Relaxed crystal structures

MgZnAl (Amm2), relaxed in r2SCAN:
{"group": "Amm2", "cell": {"a": 8.373, "b": 5.356, "c": 9.2}, "sites": [["Mg", "4c", 0.1834, 0, 0], ["Mg", "4c", 0.3129, 0, 0.3326], ["Zn", "4c", 0.2485, 0, 0.668], ["Zn", "4d", 0, 0.2425, 0.2532], ["Al", "2a", 0, 0, 0.4984], ["Al", "2b", 0.5, 0, 0.8364], ["Al", "4e", 0.5, 0.2456, 0.082]]}

MgCdIn (Imm2), relaxed in r2SCAN:
{"group": "Imm2", "cell": {"a": 3.358, "b": 4.438, "c": 9.125}, "sites": [["Mg", "2a", 0, 0, 0], ["Cd", "2a", 0, 0, 0.3335], ["In", "2a", 0, 0, 0.6673]]}

MgHgCd (I4mm), relaxed in r2SCAN:
{"group": "I4mm", "cell": {"a": 3.808, "c": 8.821}, "sites": [["Mg", "2a", 0, 0, 0], ["Cd", "2a", 0, 0, 0.3309], ["Hg", "2a", 0, 0, 0.6646]]}

MgHgCd (I4mm), relaxed in PBEsol:
{"group": "I4mm", "cell": {"a": 3.77, "c": 8.782}, "sites": [["Mg", "2a", 0, 0, 0], ["Cd", "2a", 0, 0, 0.3307], ["Hg", "2a", 0, 0, 0.6646]]}

MgHgIn (Imm2), relaxed in r2SCAN:
{"group": "Imm2", "cell": {"a": 3.553, "b": 4.338, "c": 8.905}, "sites": [["Mg", "2a", 0, 0, 0], ["Hg", "2a", 0, 0, 0.3333], ["In", "2a", 0, 0, 0.6679]]}

LiMgCd (P3m1), relaxed in r2SCAN:
{"group": "P3m1", "cell": {"a": 4.785, "c": 2.951}, "sites": [["Cd", "1a", 0, 0, 0], ["Li", "1b", "1/3", "2/3", 0.2647], ["Mg", "1c", "2/3", "1/3", 0.5959]]}

MgHgCd (P4mm), relaxed in PBEsol:
{"group": "P4mm", "cell": {"a": 3.245, "c": 11.778}, "sites": [["Mg", "1a", 0, 0, 0], ["Hg", "1b", 0.5, 0.5, 0.1607], ["Mg", "1a", 0, 0, 0.3234], ["Hg", "1b", 0.5, 0.5, 0.4844], ["Cd", "1a", 0, 0, 0.6588], ["Cd", "1b", 0.5, 0.5, 0.8283]]}

MgHgCd (P4mm), relaxed in r2SCAN:
{"group": "P4mm", "cell": {"a": 3.251, "c": 11.989}, "sites": [["Mg", "1a", 0, 0, 0], ["Hg", "1b", 0.5, 0.5, 0.1597], ["Mg", "1a", 0, 0, 0.3211], ["Hg", "1b", 0.5, 0.5, 0.4819], ["Cd", "1a", 0, 0, 0.6578], ["Cd", "1b", 0.5, 0.5, 0.8286]]}

MgHgIn (P4mm), relaxed in PBEsol:
{"group": "P4mm", "cell": {"a": 3.263, "c": 12.543}, "sites": [["Mg", "1a", 0, 0, 0], ["Hg", "1b", 0.5, 0.5, 0.149], ["Mg", "1a", 0, 0, 0.3003], ["Hg", "1b", 0.5, 0.5, 0.4504], ["In", "1a", 0, 0, 0.631], ["In", "1b", 0.5, 0.5, 0.8262]]}

MgHgCd (I4mm), relaxed in r2SCAN:
{"group": "I4mm", "cell": {"a": 3.299, "c": 34.825}, "sites": [["Mg", "2a", 0, 0, 0], ["Mg", "2a", 0, 0, 0.1067], ["Mg", "2a", 0, 0, 0.2141], ["Hg", "2a", 0, 0, 0.5528], ["Hg", "2a", 0, 0, 0.6605], ["Hg", "2a", 0, 0, 0.7682], ["Cd", "2a", 0, 0, 0.327], ["Cd", "2a", 0, 0, 0.8847], ["Cd", "2a", 0, 0, 0.4422]]}

MgHgCd (Amm2), relaxed in r2SCAN:
{"group": "Amm2", "cell": {"a": 3.259, "b": 7.06, "c": 21.987}, "sites": [["Mg", "2a", 0, 0, 0], ["Mg", "2a", 0, 0, 0.1438], ["Mg", "2a", 0, 0, 0.4812], ["Mg", "2a", 0, 0, 0.6602], ["Hg", "4e", 0.5, 0.2212, 0.2327], ["Hg", "4e", 0.5, 0.2247, 0.5699], ["Cd", "2a", 0, 0, 0.3332], ["Cd", "2a", 0, 0, 0.8085], ["Cd", "4e", 0.5, 0.2156, 0.9051]]}
